Relaxed surfaces of MnCoO2 (R-3m)

Miller indices refer to the conventional cell with roughly a = 3.1 Å, c = 15.1 Å. A slab's termination, or an adsorbate's site, needn't be the most stable one. Unless it was free, the lattice is the bulk crystal's, which may come from another functional.

A (10-14) slab with H2O added as an adsorbate (8 Co, 2 H, 8 Mn and 17 O atoms), relaxed in r2SCAN+U with the first 8 atoms held:
35
Lattice="-6.1819 0 0 -3.0909 -6.1153 0 0 0 20.8679" pbc="T T F"
Mn -7.733 -4.593 5.927
Mn -4.642 -4.593 5.931
O -6.187 -3.011 5.9
O -3.096 -3.012 5.9
O -6.181 -0.026 5.949
Co -4.644 -1.522 5.964
Co -1.551 -1.523 5.964
O -3.09 -0.026 5.952
Co -6.185 -6.093 8.093
Co -3.094 -6.092 8.089
O -7.73 -4.6 8.115
O -4.642 -4.599 8.115
Mn -6.186 -3.035 8.095
Mn -3.095 -3.035 8.086
O -4.641 -1.463 8.086
O -1.547 -1.464 8.089
O -6.182 -6.035 10.243
O -3.096 -6.043 10.237
Co -7.728 -4.547 10.261
Co -4.64 -4.547 10.263
O -6.187 -3.052 10.309
O -3.095 -3.05 10.273
Mn -4.637 -1.492 10.291
Mn -1.546 -1.485 10.292
Mn -6.19 -6.046 12.431
Mn -3.087 -6.046 12.399
O -7.743 -4.509 12.395
O -4.603 -4.52 12.391
Co -3.07 -3.027 12.39
Co -6.16 -3.078 12.459
O -4.626 -1.487 12.469
O -1.595 -1.485 12.517
H -7.048 -1.965 14.22
O -6.344 -2.559 14.563
H -5.554 -2.003 14.6

A (10-14) slab with H2O added as an adsorbate (8 Co, 2 H, 8 Mn and 17 O atoms, net moment 2 μB), relaxed in r2SCAN+U with the first 8 atoms held:
35
Lattice="-6.1819 0 0 -3.0909 -6.1153 0 0 0 20.8679" pbc="T T F"
Mn -7.733 -4.593 5.927
Mn -4.642 -4.593 5.931
O -6.187 -3.011 5.9
O -3.096 -3.012 5.9
O -6.181 -0.026 5.949
Co -4.644 -1.522 5.964
Co -1.551 -1.523 5.964
O -3.09 -0.026 5.952
Co -6.181 -6.095 8.095
Co -3.099 -6.095 8.089
O -7.729 -4.599 8.11
O -4.649 -4.594 8.114
Mn -6.187 -3.033 8.095
Mn -3.094 -3.033 8.085
O -4.643 -1.466 8.084
O -1.541 -1.468 8.093
O -3.105 -6.056 10.227
O -6.183 -6.033 10.238
Co -7.722 -4.548 10.247
Co -4.615 -4.549 10.264
O -6.164 -3.063 10.349
O -3.076 -3.049 10.259
Mn -4.634 -1.479 10.28
Mn -1.554 -1.488 10.324
O -7.635 -4.458 12.336
Mn -9.235 -6.048 12.397
Mn -6.137 -5.922 12.442
O -4.473 -4.549 12.39
Co -6.213 -3.03 12.353
Co -3.162 -2.975 12.387
O -4.823 -1.572 12.447
O -1.792 -1.439 12.543
H -7.177 -2.112 14.088
O -6.452 -2.735 14.344
H -5.681 -2.164 14.478

A (10-14) slab with H2O added as an adsorbate (8 Co, 2 H, 8 Mn and 17 O atoms), relaxed in r2SCAN+U with the first 8 atoms held:
35
Lattice="-6.1819 0 0 -3.0909 -6.1153 0 0 0 20.8679" pbc="T T F"
Mn -7.733 -4.593 5.927
Mn -4.642 -4.593 5.931
O -6.187 -3.011 5.9
O -3.096 -3.012 5.9
O -6.181 -0.026 5.949
Co -4.644 -1.522 5.964
Co -1.551 -1.523 5.964
O -3.09 -0.026 5.952
Co -6.184 -6.093 8.093
Co -3.096 -6.092 8.09
O -7.73 -4.601 8.115
O -4.642 -4.599 8.114
Mn -6.186 -3.035 8.094
Mn -3.095 -3.035 8.087
O -4.641 -1.463 8.085
O -1.547 -1.464 8.088
O -6.184 -6.037 10.244
O -3.102 -6.044 10.239
Co -7.728 -4.543 10.262
Co -4.641 -4.545 10.264
O -3.089 -3.054 10.275
O -6.18 -3.049 10.307
Mn -4.643 -1.487 10.284
Mn -1.547 -1.491 10.295
Mn -6.196 -6.03 12.43
Mn -3.088 -6.032 12.398
O -7.743 -4.502 12.382
O -4.608 -4.509 12.394
Co -3.114 -2.996 12.395
Co -6.173 -3.071 12.464
O -4.638 -1.487 12.475
O -1.612 -1.475 12.52
H -7.104 -1.967 14.18
O -6.426 -2.568 14.567
H -5.643 -2.017 14.688

A (10-14) slab with H2O added as an adsorbate (8 Co, 2 H, 8 Mn and 17 O atoms), relaxed in r2SCAN+U with the first 8 atoms held:
35
Lattice="-6.1819 0 0 -3.0909 -6.1153 0 0 0 20.8679" pbc="T T F"
Mn -7.733 -4.593 5.927
Mn -4.642 -4.593 5.931
O -6.187 -3.011 5.9
O -3.096 -3.012 5.9
O -6.181 -0.026 5.949
Co -4.644 -1.522 5.964
Co -1.551 -1.523 5.964
O -3.09 -0.026 5.952
Co -6.184 -6.09 8.091
Co -3.095 -6.089 8.095
O -7.733 -4.605 8.115
O -4.639 -4.602 8.116
Mn -6.186 -3.038 8.088
Mn -3.094 -3.034 8.09
O -4.641 -1.46 8.086
O -1.546 -1.459 8.087
O -6.182 -6.04 10.251
O -3.099 -6.038 10.274
Co -7.733 -4.547 10.268
Co -4.631 -4.55 10.269
O -6.19 -3.054 10.27
O -3.087 -3.052 10.274
Mn -4.645 -1.477 10.278
Mn -1.542 -1.477 10.286
Mn -6.178 -6.041 12.415
O -7.692 -4.482 12.404
O -4.642 -4.48 12.391
Co -6.177 -3.007 12.381
Co -3.122 -2.999 12.396
Mn -3.044 -5.97 12.519
O -1.618 -1.558 12.526
O -4.655 -1.519 12.469
H -1.043 -1.132 14.12
O -0.489 -0.516 14.668
H -5.947 -1.048 15.011

A (10-14) slab (8 Co, 8 Mn and 16 O atoms), relaxed in r2SCAN+U with the first 8 atoms held:
32
Lattice="-6.1819 0 0 -3.0909 -6.1153 0 0 0 20.8679" pbc="T T F"
Mn -7.733 -4.593 5.927
Mn -4.642 -4.593 5.931
O -6.187 -3.011 5.9
O -3.096 -3.012 5.9
O -6.181 -0.026 5.949
Co -4.644 -1.522 5.964
Co -1.551 -1.523 5.964
O -3.09 -0.026 5.952
Co -6.185 -6.089 8.092
Co -3.094 -6.089 8.092
O -7.731 -4.602 8.115
O -4.64 -4.601 8.116
Mn -6.186 -3.038 8.089
Mn -3.095 -3.037 8.089
O -4.64 -1.462 8.086
O -1.548 -1.461 8.086
O -6.186 -6.033 10.252
O -3.096 -6.035 10.253
Co -7.729 -4.546 10.273
Co -4.639 -4.546 10.274
O -6.183 -3.056 10.281
O -3.092 -3.059 10.281
Mn -4.64 -1.483 10.277
Mn -1.548 -1.483 10.278
Mn -6.184 -6.048 12.437
Mn -3.092 -6.041 12.435
O -7.722 -4.493 12.414
O -4.631 -4.49 12.415
Co -6.185 -2.999 12.405
Co -3.096 -2.998 12.402
O -4.651 -1.507 12.468
O -1.56 -1.506 12.469
